Relaxed structures from a DFT study of Sc in place of Al paired with Sc in place of Al at the 180° domain wall on (21-30) in wurtzite AlN

They can include metastable forms and reference structures, such as a clean host or a free molecule. Learned potentials proposed many of the starting structures, and made any amorphous part.

The defect with the wall at one place (Al106N108Sc2), relaxed in r2SCAN+rVV10:
216
Lattice="9.9454 0 0 0 8.2116 0 -0.0002 2.931 27.5021" pbc="T T T"
N 2.647 0.243 0.374
N 7.618 0.242 0.373
Al 4.56 0.253 0.38
Al 9.532 0.254 0.377
N 0.159 1.982 0.711
Al 2.073 1.971 0.715
N 5.131 1.983 0.713
Al 7.045 1.971 0.715
N 2.643 5.53 1.394
Al 4.561 5.531 1.402
N 7.614 5.529 1.393
Al 9.533 5.532 1.399
N 0.173 7.279 1.699
Al 2.058 7.274 1.695
N 5.145 7.279 1.706
Al 7.029 7.274 1.695
N 2.656 2.593 2.382
Al 4.545 2.59 2.378
N 7.628 2.593 2.382
Al 9.517 2.591 2.373
N 0.17 4.341 2.715
Al 2.06 4.347 2.713
N 5.142 4.342 2.721
Al 7.032 4.347 2.713
N 2.651 7.871 3.389
Al 4.546 7.871 3.396
N 7.622 7.87 3.389
Al 9.518 7.872 3.386
N 0.164 1.415 3.723
Al 2.061 1.415 3.73
N 5.137 1.416 3.732
Al 7.033 1.415 3.731
N 2.651 4.933 4.406
Al 4.546 4.933 4.41
N 7.623 4.934 4.407
Al 9.518 4.933 4.402
N 0.164 6.691 4.722
Al 2.062 6.693 4.735
N 5.136 6.692 4.74
Al 7.033 6.693 4.737
N 2.651 2.004 5.418
Al 4.546 2.003 5.421
N 7.622 2.004 5.42
Al 9.519 2.003 5.409
N 0.164 3.759 5.746
Al 2.061 3.761 5.756
N 5.136 3.76 5.761
Al 7.032 3.762 5.757
N 2.652 7.282 6.425
Al 4.547 7.28 6.431
N 7.619 7.282 6.428
Al 9.516 7.282 6.404
N 0.163 0.822 6.748
Al 2.061 0.826 6.764
N 5.135 0.827 6.771
Al 7.029 0.827 6.767
N 7.622 4.349 7.448
Al 9.521 4.348 7.433
N 2.648 4.351 7.449
Al 4.545 4.349 7.451
N 0.162 6.112 7.739
Al 2.058 6.112 7.775
N 5.137 6.108 7.784
Al 7.032 6.108 7.781
Al 9.513 1.408 8.429
N 2.651 1.414 8.454
Al 4.546 1.414 8.462
N 7.618 1.414 8.459
N 0.161 3.151 8.765
Al 2.058 3.169 8.793
N 5.136 3.173 8.801
Al 7.029 3.173 8.797
Al 9.519 6.701 9.419
N 2.656 6.71 9.462
Al 4.544 6.703 9.471
N 7.617 6.694 9.478
N 0.154 8.463 9.786
Al 2.056 8.461 9.811
N 5.139 8.458 9.82
Al 7.032 8.456 9.817
Al 9.515 3.747 10.441
N 2.657 3.745 10.487
Al 4.545 3.751 10.494
N 7.615 3.764 10.492
N 0.217 5.47 10.651
Al 2.088 5.509 10.791
N 5.1 5.519 10.828
Al 6.994 5.519 10.823
N 7.609 9.041 11.52
N 2.659 9.063 11.494
Al 4.542 9.055 11.507
Al 9.514 9.088 11.47
N 0.147 2.635 11.849
Al 2.051 2.599 11.852
N 5.141 2.597 11.862
Al 7.033 2.596 11.856
N 2.605 6.088 12.531
Al 4.529 6.097 12.535
N 7.494 6.105 12.535
Sc 9.57 6.088 12.492
N 0.251 7.977 12.768
Al 2.109 7.89 12.854
N 5.064 7.875 12.879
Al 6.961 7.87 12.868
N 2.657 3.168 13.548
Al 4.536 3.169 13.559
N 7.615 3.173 13.563
Al 9.515 3.181 13.583
Al 2.077 4.914 13.937
N 5.112 4.926 13.907
Al 7 4.926 13.916
N 0.208 4.873 14.021
N 2.612 8.446 14.606
N 7.495 8.44 14.579
Al 4.522 8.456 14.605
Sc 9.56 8.452 14.633
Al 2.096 2.021 14.916
N 5.081 2.003 14.91
Al 6.998 1.994 14.891
N 0.195 2.123 14.954
N 2.67 5.513 15.599
Al 4.563 5.531 15.592
N 7.603 5.512 15.594
Al 9.533 5.481 15.655
Al 7.003 7.242 15.928
N 5.093 7.271 15.943
Al 2.102 7.233 15.969
N 0.21 7.15 16.067
Al 0.287 2.616 16.735
N 2.203 2.589 16.711
Al 5.217 2.591 16.697
N 7.129 2.566 16.677
Al 2.765 4.319 17.046
N 4.678 4.33 17.036
Al 7.692 4.295 17.042
N 9.598 4.302 17.092
N 2.211 7.874 17.737
Al 5.22 7.868 17.725
N 7.142 7.856 17.703
Al 0.293 7.85 17.775
Al 2.776 9.618 18.035
N 4.656 9.62 18.033
Al 7.735 9.602 18.005
N 9.629 9.603 18.027
Al 0.271 4.933 18.724
N 2.165 4.936 18.71
Al 5.251 4.929 18.709
N 7.134 4.929 18.712
Al 7.731 6.685 19.038
Al 2.77 6.686 19.056
N 4.656 6.679 19.053
N 9.621 6.679 19.082
Al 0.271 10.207 19.727
N 2.168 10.21 19.724
Al 5.254 10.21 19.722
N 7.15 10.204 19.708
Al 7.735 3.75 20.057
N 9.63 3.75 20.07
Al 2.758 3.754 20.061
N 4.655 3.753 20.057
N 2.17 7.274 20.745
Al 5.249 7.273 20.741
N 7.142 7.273 20.734
Al 0.274 7.272 20.758
Al 2.759 9.034 21.072
N 4.658 9.033 21.068
Al 7.732 9.031 21.066
N 9.629 9.031 21.076
N 2.17 4.344 21.749
Al 5.245 4.34 21.747
N 7.141 4.34 21.745
Al 0.273 4.339 21.755
Al 2.76 6.1 22.09
N 4.656 6.098 22.086
Al 7.731 6.098 22.084
N 9.627 6.095 22.096
Al 0.271 9.621 22.766
N 2.17 9.622 22.763
Al 5.244 9.62 22.761
N 7.142 9.621 22.758
Al 2.76 3.169 23.095
N 4.655 3.168 23.096
Al 7.732 3.168 23.093
N 9.627 3.166 23.101
Al 0.272 6.687 23.779
N 2.169 6.686 23.777
Al 5.245 6.687 23.773
N 7.141 6.686 23.773
Al 2.76 8.443 24.108
N 4.656 8.444 24.11
Al 7.732 8.443 24.104
N 9.628 8.444 24.112
Al 0.273 3.754 24.791
N 2.164 3.76 24.784
Al 5.246 3.754 24.789
N 7.136 3.76 24.781
Al 2.762 5.511 25.128
N 4.65 5.509 25.121
Al 7.734 5.511 25.126
N 9.622 5.508 25.124
Al 0.276 9.04 25.806
N 2.161 9.035 25.798
Al 5.248 9.04 25.805
N 7.133 9.034 25.795
Al 2.745 10.782 26.101
N 4.664 10.784 26.109
Al 7.717 10.782 26.099
N 9.636 10.783 26.108
Al 0.261 6.131 26.788
N 2.175 6.119 26.792
Al 5.233 6.131 26.788
N 7.146 6.119 26.79
Al 2.747 7.849 27.123
Al 7.718 7.848 27.121
N 4.66 7.86 27.128
N 9.631 7.859 27.127

The defect with the wall at one place (Al106N108Sc2), relaxed in r2SCAN+rVV10:
216
Lattice="9.9454 0 0 0 8.2116 0 -0.0002 2.931 27.5021" pbc="T T T"
N 2.647 0.243 0.374
N 7.618 0.243 0.373
Al 4.56 0.254 0.38
Al 9.531 0.254 0.378
N 0.159 1.983 0.71
Al 2.073 1.971 0.715
N 5.131 1.983 0.712
Al 7.045 1.971 0.715
N 2.643 5.53 1.394
Al 4.561 5.531 1.402
N 7.614 5.529 1.393
Al 9.534 5.532 1.399
N 0.173 7.279 1.699
Al 2.058 7.274 1.695
N 5.145 7.279 1.705
Al 7.03 7.274 1.696
N 2.656 2.593 2.382
Al 4.545 2.59 2.378
N 7.628 2.593 2.382
Al 9.517 2.59 2.373
N 0.17 4.341 2.715
Al 2.06 4.347 2.713
N 5.142 4.342 2.721
Al 7.032 4.347 2.713
N 2.651 7.87 3.389
Al 4.546 7.871 3.396
N 7.623 7.87 3.389
Al 9.518 7.872 3.386
N 0.165 1.415 3.722
Al 2.062 1.414 3.73
N 5.137 1.416 3.731
Al 7.033 1.414 3.731
N 2.651 4.933 4.407
Al 4.546 4.932 4.411
N 7.623 4.933 4.407
Al 9.519 4.932 4.402
N 0.165 6.691 4.723
Al 2.063 6.693 4.735
N 5.137 6.691 4.74
Al 7.033 6.692 4.737
N 2.651 2.004 5.418
Al 4.547 2.002 5.42
N 7.622 2.003 5.419
Al 9.52 2.003 5.408
N 0.165 3.758 5.747
Al 2.061 3.761 5.756
N 5.136 3.76 5.761
Al 7.033 3.761 5.758
N 2.653 7.281 6.425
Al 4.548 7.28 6.431
N 7.62 7.281 6.428
Al 9.517 7.282 6.404
N 0.164 0.822 6.747
Al 2.062 0.826 6.764
N 5.136 0.826 6.77
Al 7.03 0.827 6.767
N 2.648 4.349 7.449
N 7.623 4.348 7.449
Al 9.522 4.347 7.433
Al 4.545 4.348 7.452
N 0.163 6.111 7.739
Al 2.059 6.11 7.775
N 5.138 6.107 7.785
Al 7.033 6.107 7.781
Al 9.514 1.407 8.428
N 2.652 1.413 8.453
Al 4.547 1.413 8.461
N 7.619 1.413 8.458
N 0.162 3.149 8.765
Al 2.06 3.167 8.794
N 5.137 3.172 8.802
Al 7.031 3.172 8.798
Al 9.521 6.699 9.42
N 2.658 6.708 9.463
Al 4.545 6.702 9.472
N 7.618 6.692 9.478
N 0.156 8.462 9.783
Al 2.057 8.46 9.809
N 5.14 8.457 9.818
Al 7.033 8.455 9.816
Al 9.517 3.745 10.442
N 2.659 3.744 10.488
Al 4.546 3.75 10.495
N 7.616 3.762 10.494
N 0.218 5.468 10.652
Al 2.089 5.507 10.792
N 5.101 5.519 10.83
Al 6.995 5.518 10.824
N 7.611 9.04 11.518
N 2.662 9.062 11.491
Al 4.543 9.055 11.503
Al 9.515 9.086 11.466
N 0.149 2.632 11.851
Al 2.055 2.597 11.855
N 5.143 2.594 11.863
Al 7.037 2.594 11.862
N 2.606 6.088 12.535
Al 4.532 6.094 12.54
N 7.492 6.106 12.537
Sc 9.57 6.086 12.494
N 0.255 7.976 12.762
Al 2.112 7.892 12.853
N 5.064 7.876 12.876
Al 6.962 7.875 12.868
N 2.656 3.159 13.552
Al 4.541 3.167 13.556
N 7.614 3.168 13.57
Al 9.521 3.181 13.584
Al 2.077 4.91 13.934
N 5.103 4.928 13.915
Al 6.998 4.924 13.91
N 0.202 4.877 14.027
N 2.612 8.448 14.602
Al 4.527 8.449 14.6
N 7.493 8.442 14.578
Sc 9.564 8.449 14.622
Al 2.081 2.026 14.948
N 5.107 2.004 14.929
Al 6.994 2.002 14.935
N 0.214 2.129 14.983
N 2.666 5.492 15.628
Al 4.536 5.506 15.628
N 7.616 5.503 15.608
Al 9.512 5.467 15.686
Al 6.999 7.245 15.918
N 5.083 7.261 15.936
Al 2.101 7.237 15.96
N 0.201 7.153 16.056
N 2.655 2.604 16.627
Al 4.559 2.616 16.615
N 7.609 2.582 16.609
Al 9.528 2.622 16.649
N 0.145 4.324 17.026
Al 2.059 4.325 16.967
N 5.138 4.34 16.956
Al 7.045 4.319 16.951
N 7.132 7.846 17.696
N 2.204 7.87 17.731
Al 5.216 7.871 17.715
Al 0.29 7.855 17.766
N 4.672 9.61 18.044
Al 7.709 9.574 18.043
Al 2.759 9.602 18.057
N 9.627 9.586 18.053
N 2.183 4.944 18.74
Al 5.236 4.938 18.737
N 7.155 4.931 18.726
Al 0.263 4.944 18.773
N 4.654 6.685 19.049
Al 7.733 6.679 19.033
Al 2.773 6.682 19.051
N 9.618 6.686 19.081
Al 0.273 10.208 19.72
N 2.164 10.215 19.723
Al 5.252 10.209 19.715
N 7.141 10.206 19.716
N 4.653 3.749 20.057
N 9.623 3.744 20.075
Al 2.763 3.757 20.056
Al 7.734 3.751 20.051
N 2.171 7.279 20.741
Al 5.249 7.279 20.738
N 7.142 7.276 20.73
Al 0.274 7.279 20.758
Al 2.759 9.037 21.073
N 4.656 9.037 21.069
Al 7.733 9.032 21.071
N 9.629 9.037 21.078
N 2.17 4.343 21.75
Al 5.246 4.34 21.748
N 7.141 4.34 21.744
Al 0.274 4.338 21.759
Al 2.759 6.101 22.086
N 4.656 6.099 22.082
Al 7.73 6.099 22.08
N 9.627 6.096 22.093
Al 0.271 9.623 22.767
N 2.169 9.624 22.764
Al 5.244 9.621 22.761
N 7.141 9.622 22.76
Al 2.76 3.17 23.096
N 4.655 3.169 23.096
Al 7.731 3.169 23.093
N 9.626 3.168 23.103
Al 0.272 6.688 23.777
N 2.169 6.687 23.775
Al 5.245 6.688 23.771
N 7.141 6.686 23.771
Al 2.76 8.444 24.107
N 4.655 8.445 24.11
Al 7.732 8.443 24.105
N 9.628 8.444 24.113
Al 0.273 3.755 24.793
N 2.163 3.761 24.785
Al 5.246 3.755 24.789
N 7.135 3.761 24.782
Al 2.761 5.512 25.127
N 4.65 5.51 25.12
Al 7.733 5.512 25.125
N 9.622 5.509 25.123
Al 0.276 9.04 25.806
N 2.161 9.035 25.797
Al 5.248 9.04 25.805
N 7.133 9.034 25.796
Al 2.745 10.783 26.101
N 4.664 10.784 26.108
Al 7.717 10.782 26.1
N 9.636 10.783 26.109
Al 0.261 6.132 26.788
N 2.175 6.12 26.791
Al 5.232 6.132 26.787
N 7.146 6.119 26.789
Al 2.747 7.849 27.123
Al 7.718 7.849 27.122
N 4.66 7.86 27.128
N 9.631 7.86 27.127
